Relaxed point defects in Y5WNbO12 (C2)

Each is one defect in a periodic cell, named by the atoms that it adds and removes. Nearby atoms may have rearranged, and its site needn't be the most stable one. Unless it was free, the lattice is the bulk crystal's, which may come from another functional.

One W vacancy (Nb6O72W5Y30), relaxed in r2SCAN:
113
Lattice="-3.8071 8.7016 -7.1363 -3.8071 -8.7016 -7.1363 -19.8363 0 -14.2386" pbc="T T T"
Y -25.891 -2.897 -25.892
Y -25.899 2.901 -25.894
O -24.218 -1.457 -25.429
O -24.209 1.441 -25.435
O -23.203 -2.856 -22.668
O -23.229 -0.059 -22.665
O -23.176 2.921 -22.658
Y -20.907 -0.031 -22.637
W -23.636 -1.617 -21.39
Nb -23.628 1.573 -21.391
O -21.798 -4.477 -20.78
O -21.853 -1.395 -20.82
O -21.788 1.325 -20.812
O -21.847 4.44 -20.792
O -21.979 -7.351 -20.742
O -21.958 7.347 -20.738
Y -20.218 -2.955 -20.086
O -17.947 -2.962 -20.079
Y -20.222 2.904 -20.087
O -17.952 2.873 -20.079
O -17.978 0.037 -19.937
Y -22.064 -0.002 -18.813
O -20.387 -1.477 -18.415
O -20.387 1.461 -18.372
O -20.409 4.351 -18.364
O -20.405 -4.357 -18.316
Y -18.697 -5.754 -17.773
Y -18.686 0.005 -17.822
Y -18.691 5.74 -17.79
O -16.979 -4.322 -17.281
O -16.923 -1.471 -17.279
O -16.93 1.447 -17.299
O -16.959 4.313 -17.282
O -17.006 -7.257 -17.227
O -17.018 7.233 -17.243
Y -15.24 -0.003 -16.861
O -19.613 -0.127 -15.867
O -13.28 -2.818 -15.732
O -13.266 2.903 -15.736
O -19.349 3.012 -15.711
O -19.383 -3.061 -15.622
O -13.329 -0.048 -15.56
Y -17.107 -2.891 -15.54
Y -10.963 -0.007 -15.507
Y -17.118 2.842 -15.537
O -15.57 -4.437 -14.865
O -15.508 4.362 -14.856
O -15.503 -7.213 -14.837
O -15.567 -1.405 -14.786
O -15.608 1.328 -14.811
O -15.561 7.138 -14.84
W -13.73 -7.399 -14.261
Nb -13.726 -4.17 -14.261
W -13.722 4.184 -14.262
Nb -13.73 7.411 -14.262
W -13.755 -1.587 -14.249
Nb -13.748 1.604 -14.249
Nb -19.417 -0.007 -14.063
O -11.934 -7.203 -13.69
O -11.875 -4.409 -13.704
O -11.933 4.333 -13.704
O -11.875 7.131 -13.686
O -12.039 -1.384 -13.573
O -11.968 1.293 -13.594
Y -10.329 -2.758 -13.082
Y -10.306 2.706 -13.1
O -8.059 -3.084 -12.874
Y -16.383 0.002 -12.901
O -14.191 -0.037 -12.9
O -14.251 -2.875 -12.79
O -8.515 -0.122 -12.849
O -14.234 2.945 -12.787
O -8.078 3.04 -12.783
Y -12.153 -5.784 -11.696
Y -12.157 5.778 -11.694
Y -12.243 -0.002 -11.626
O -10.469 -7.275 -11.286
O -10.465 7.256 -11.269
O -10.48 -4.35 -11.248
O -10.555 -1.468 -11.187
O -10.539 1.447 -11.191
O -10.5 4.34 -11.243
Y -8.758 -5.778 -10.746
Y -8.83 0.001 -10.71
Y -8.768 5.769 -10.73
O -7.05 -4.355 -10.171
O -7.064 -1.473 -10.159
O -7.066 1.449 -10.183
O -7.05 4.347 -10.125
Y -5.412 -5.928 -9.664
Y -11.456 -2.928 -9.724
Y -5.413 -0.004 -9.719
Y -11.456 2.919 -9.729
Y -5.423 5.927 -9.681
O -9.441 0.037 -8.57
O -9.495 -2.957 -8.449
Y -7.237 -2.934 -8.411
O -9.498 2.866 -8.45
Y -7.242 2.883 -8.409
O -5.788 -7.095 -7.795
O -5.935 6.98 -7.815
O -5.605 -4.354 -7.728
O -5.585 -1.39 -7.743
O -5.638 1.337 -7.744
O -5.54 4.288 -7.715
Nb -3.815 -4.661 -7.143
W -3.811 4.56 -7.14
O -4.206 -2.841 -5.857
O -4.22 -0.058 -5.898
Y -6.54 -0.027 -5.883
O -4.17 2.906 -5.85
O -3.277 -1.44 -3.205
O -3.282 1.418 -3.165
